Relaxed point defects in BaO (Fm-3m)

Each is one defect in a periodic cell, named by the atoms that it adds and removes. Nearby atoms may have rearranged, and its site needn't be the most stable one. Unless it was free, the lattice is the bulk crystal's, which may come from another functional.

One interstitial As atom (AsBa27O27, charge -3), loosely relaxed in r2SCAN:
55
Lattice="-8.316 0 8.316 0 8.316 8.316 -8.316 8.316 0" pbc="T T T"
Ba -0.132 0.136 0.13
Ba -5.642 5.605 0.063
O -2.712 2.714 2.706
O -5.452 5.451 2.766
O -8.264 8.259 2.776
O -5.433 2.754 5.447
Ba -10.762 5.548 5.509
O -8.124 5.473 5.49
Ba -5.454 5.46 5.462
O -2.752 5.45 5.46
O -5.432 8.14 5.453
Ba -8.226 8.237 5.47
O -10.907 8.305 5.497
Ba -5.554 10.777 5.532
O -8.299 10.938 5.498
Ba -11.033 11.019 5.509
Ba -5.66 0.054 5.644
Ba -0.056 5.597 5.625
O -5.479 5.477 8.141
Ba -8.237 5.47 8.243
O -8.182 8.18 8.175
Ba -5.469 8.235 8.231
O -8.261 2.777 8.26
O -10.926 5.502 8.31
Ba -10.988 8.258 8.262
O -2.777 8.259 8.269
O -5.508 10.93 8.303
Ba -13.793 11.025 8.266
O -11.05 11.042 8.272
Ba -8.285 10.963 8.283
Ba -11.018 13.79 8.267
O -13.471 8.498 8.48
O -8.506 13.439 8.512
Ba -5.516 5.532 10.777
O -8.3 5.498 10.943
O -5.504 8.3 10.921
Ba -11.033 5.503 11.032
Ba -13.789 8.258 11.014
O -11.04 8.271 11.037
Ba -8.269 8.262 10.976
O -13.859 10.946 10.953
O -8.272 11.044 11.048
Ba -5.509 11.021 11.032
Ba -8.263 13.79 11.021
O -10.948 13.857 10.957
Ba -16.567 11.131 11.122
Ba -11.112 11.104 11.116
Ba -11.137 16.568 11.129
O -8.469 8.498 13.455
As -13.616 13.629 13.648
Ba -11.007 8.259 13.792
Ba -8.264 11.025 13.793
O -10.938 10.941 13.85
O -15.432 15.377 15.42
Ba -11.141 11.144 16.544

One interstitial As atom (AsBa27O27, charge -1), loosely relaxed in r2SCAN:
55
Lattice="-8.316 0 8.316 0 8.316 8.316 -8.316 8.316 0" pbc="T T T"
Ba -0.006 0.043 0.045
Ba -2.786 2.786 0.01
Ba -5.57 5.554 0.023
O -2.842 2.742 2.734
Ba -2.782 0.007 2.783
Ba -5.551 2.78 2.773
Ba -0.252 2.81 2.82
O -5.553 5.479 2.768
Ba -8.346 5.57 2.805
Ba -2.8 5.555 2.797
O -8.377 8.285 2.812
Ba -5.636 8.104 2.867
O -5.564 2.788 5.464
O -8.332 11.139 5.548
Ba -5.572 0.028 5.553
Ba -8.342 2.806 5.567
Ba -2.801 2.797 5.552
Ba -11.138 5.595 5.6
O -8.35 5.577 5.569
Ba -5.579 5.569 5.569
O -2.823 5.566 5.566
Ba -0.056 5.591 5.602
O -11.122 8.347 5.576
O -5.588 8.292 5.597
Ba -8.38 8.359 5.609
Ba -2.811 8.354 5.557
Ba -5.588 11.123 5.785
Ba -5.619 2.843 8.087
O -13.988 8.143 8.128
O -10.912 11.208 8.13
O -8.383 2.808 8.27
O -11.118 5.581 8.342
O -5.585 5.61 8.26
O -8.354 8.346 8.346
Ba -5.558 8.325 8.324
O -2.79 8.33 8.337
Ba -8.327 11.112 8.34
Ba -2.824 5.543 8.367
Ba -8.363 5.586 8.371
O -5.52 11.063 8.373
O -8.343 13.883 8.362
Ba -11.254 8.475 8.481
O -12.808 10.028 10.038
O -5.504 8.386 11.042
O -8.323 5.554 11.142
Ba -5.599 5.797 11.146
Ba -8.329 8.342 11.114
As -13.863 11.114 11.066
O -8.245 11.102 11.094
O -11.047 13.927 11.128
O -10.907 8.142 11.218
Ba -10.869 11.166 11.175
O -8.339 8.363 13.88
O -11.062 11.126 13.918
O -13.917 13.874 13.859

One interstitial As atom (AsBa27O27, charge +1), loosely relaxed in r2SCAN:
55
Lattice="-8.316 0 8.316 0 8.316 8.316 -8.316 8.316 0" pbc="T T T"
O -5.481 5.62 2.637
Ba -2.703 0.072 2.676
O -2.711 2.833 2.736
Ba -5.518 2.793 2.764
Ba -5.51 8.26 2.758
O -8.236 8.389 2.75
O -8.201 5.499 5.443
O -2.741 5.508 5.421
Ba -5.52 0.01 5.512
Ba -8.248 2.743 5.525
Ba -2.805 2.757 5.495
Ba -5.499 5.492 5.492
Ba -0.06 5.492 5.455
Ba -10.745 5.689 5.543
O -5.491 8.058 5.457
Ba -8.438 8.188 5.457
O -11.09 8.298 5.483
O -8.553 11.025 5.576
O -5.519 2.69 5.657
Ba -6.209 10.336 6.131
Ba -5.527 2.758 8.219
O -11.025 5.603 8.211
Ba -2.711 5.56 8.214
O -8.196 8.385 8.171
O -8.24 13.831 8.214
Ba -8.282 5.526 8.302
O -5.504 5.483 8.252
O -13.833 8.325 8.32
Ba -11.106 8.349 8.318
O -2.787 8.347 8.269
O -8.254 2.79 8.372
Ba -5.498 8.179 8.424
O -11.157 11.114 8.395
Ba -8.499 11.094 8.446
O -5.552 11.053 8.52
Ba -5.478 5.726 10.891
O -10.904 14.023 10.872
Ba -11.075 5.551 11.001
O -8.247 5.604 10.959
O -11.073 8.401 11.007
Ba -8.234 13.885 10.971
Ba -8.331 2.816 11.104
Ba -8.343 8.337 11.11
O -5.517 8.368 11.073
O -8.34 11.127 11.095
Ba -11.053 11.202 11.198
O -13.994 11.442 12.064
As -13.066 12.476 13.288
O -14.046 14.008 13.616
Ba -11.084 8.309 13.809
O -8.272 8.251 13.812
O -10.798 10.918 13.834
Ba -11.127 11.114 16.487
Ba -13.835 13.791 16.518
Ba -8.297 8.324 16.56

One interstitial As atom (AsBa27O27, charge +3), loosely relaxed in r2SCAN:
55
Lattice="-8.316 0 8.316 0 8.316 8.316 -8.316 8.316 0" pbc="T T T"
Ba -5.484 2.832 2.704
O -2.622 2.856 2.678
O -5.458 5.694 2.682
Ba -2.771 0.069 2.766
Ba -8.243 5.55 2.765
O -8.273 8.389 3.508
As -7.213 9.462 4.452
O -5.467 2.852 5.414
Ba -2.768 2.766 5.464
O -8.28 5.34 5.502
Ba -5.545 5.548 5.466
O -2.732 5.588 5.463
O -11.301 8.339 5.508
O -6.282 8.378 5.512
O -8.296 10.368 5.53
Ba -8.896 7.741 6.115
O -10.911 5.711 8.137
Ba -5.445 2.865 8.202
O -5.516 5.662 8.19
O -10.96 11.114 8.182
O -5.451 11.174 8.163
Ba -11.05 2.796 8.281
O -8.247 2.759 8.275
Ba -13.837 5.585 8.28
Ba -2.735 5.577 8.273
O -13.866 8.376 8.289
Ba -5.545 8.385 8.317
O -2.718 8.387 8.26
Ba -8.243 11.083 8.315
O -8.244 13.905 8.271
Ba -8.227 5.486 8.368
Ba -11.151 8.401 8.374
O -8.287 8.334 8.522
Ba -8.299 3.032 10.796
Ba -13.609 8.348 10.825
O -13.64 11.286 10.837
Ba -5.449 5.627 10.988
O -5.46 8.427 11.005
Ba -10.993 11.18 10.984
O -8.2 11.169 11.013
Ba -11.052 5.581 11.056
O -8.253 5.565 11.098
O -11.07 8.374 11.093
Ba -8.272 8.353 11.087
O -10.969 13.976 11.056
Ba -8.298 5.597 13.839
Ba -11.009 8.33 13.836
Ba -5.55 8.353 13.809
O -11.052 11.077 13.783
Ba -8.276 11.085 13.814
Ba -11.139 13.808 13.77
O -13.871 13.888 13.788
Ba -13.573 11.359 13.857
O -8.429 8.19 13.965
Ba -8.295 8.328 16.545

One interstitial As atom (AsBa27O27, atomic moments summing to 0.6 μB), loosely relaxed in r2SCAN:
55
Lattice="-8.316 0 8.316 0 8.316 8.316 -8.316 8.316 0" pbc="T T T"
Ba -0.018 0.019 0.027
Ba -2.786 2.781 0.009
Ba -5.569 5.564 0.025
O -2.845 2.742 2.732
Ba -2.78 0.001 2.781
Ba -5.553 2.785 2.775
Ba -0.295 2.796 2.813
O -5.554 5.523 2.776
Ba -8.353 5.575 2.802
Ba -2.799 5.565 2.794
O -8.33 8.316 2.812
Ba -5.634 8.088 2.867
O -5.556 2.788 5.461
O -8.29 11.12 5.51
Ba -5.571 0.018 5.564
Ba -8.346 2.803 5.571
Ba -2.805 2.792 5.554
Ba -11.141 5.601 5.616
O -8.336 5.562 5.556
Ba -5.578 5.575 5.577
O -2.824 5.561 5.554
Ba -0.036 5.57 5.579
O -11.126 8.34 5.559
O -5.588 8.314 5.558
Ba -2.799 8.331 5.566
Ba -8.394 8.355 5.622
Ba -5.585 11.114 5.834
Ba -5.691 2.853 8.039
O -10.904 11.175 8.125
O -13.973 8.172 8.174
O -8.38 2.798 8.282
O -11.117 5.581 8.343
O -5.574 5.573 8.299
Ba -5.556 8.318 8.321
O -2.802 8.317 8.347
Ba -8.33 11.108 8.346
Ba -11.121 13.831 8.346
Ba -8.385 5.598 8.369
O -8.335 8.339 8.351
O -5.51 11.058 8.386
O -8.331 13.877 8.364
Ba -11.254 8.492 8.479
O -12.817 10.182 10.032
O -8.311 5.543 11.131
Ba -5.575 5.824 11.119
Ba -8.341 8.332 11.113
O -5.525 8.358 11.065
As -13.87 11.147 11.077
O -8.246 11.103 11.092
O -11.082 13.883 11.116
O -10.954 8.175 11.202
Ba -10.824 11.165 11.239
O -13.906 13.86 13.847
O -8.337 8.361 13.876
O -11.067 11.114 13.918

One interstitial As atom (AsBa27O27, charge +2, atomic moments summing to 0.7 μB), loosely relaxed in r2SCAN:
55
Lattice="-8.316 0 8.316 0 8.316 8.316 -8.316 8.316 0" pbc="T T T"
O -5.51 5.621 2.637
Ba -2.714 0.048 2.701
Ba -5.518 8.237 2.746
Ba -5.525 2.777 2.752
O -2.7 2.814 2.752
O -8.247 8.376 2.756
Ba -2.788 2.75 5.505
O -8.19 5.507 5.455
Ba -5.502 5.492 5.498
O -2.749 5.497 5.458
Ba -0.102 5.512 5.484
O -5.509 8.081 5.467
Ba -8.413 8.222 5.463
O -11.076 8.299 5.5
O -5.524 2.661 5.632
Ba -10.682 5.729 5.579
O -8.493 11.029 5.556
Ba -6.137 10.387 6.092
Ba -5.527 2.751 8.184
O -5.517 5.503 8.24
O -11.052 5.581 8.209
O -8.171 8.395 8.163
O -8.263 13.846 8.243
Ba -8.294 5.528 8.306
Ba -2.726 5.545 8.254
O -13.825 8.318 8.315
Ba -11.102 8.346 8.325
O -2.785 8.315 8.293
O -8.245 2.806 8.362
Ba -5.491 8.212 8.4
O -11.132 11.103 8.389
Ba -8.469 11.099 8.419
O -5.522 11.086 8.459
Ba -5.574 5.772 10.805
Ba -11.078 5.542 11.024
O -8.274 5.601 10.969
O -11.081 8.37 11.022
O -11.026 13.941 10.998
Ba -8.266 13.883 10.985
Ba -8.348 2.814 11.09
Ba -8.35 8.338 11.105
O -5.524 8.361 11.065
Ba -11.01 11.13 11.143
O -8.342 11.127 11.085
O -13.888 11.538 11.994
As -13.013 12.514 13.219
O -14.059 13.906 13.608
Ba -11.087 8.311 13.826
O -8.265 8.259 13.805
Ba -5.519 8.324 13.819
O -10.863 10.934 13.84
Ba -8.269 11.056 13.84
Ba -11.092 11.102 16.524
Ba -8.296 8.335 16.573
Ba -13.842 13.825 16.583
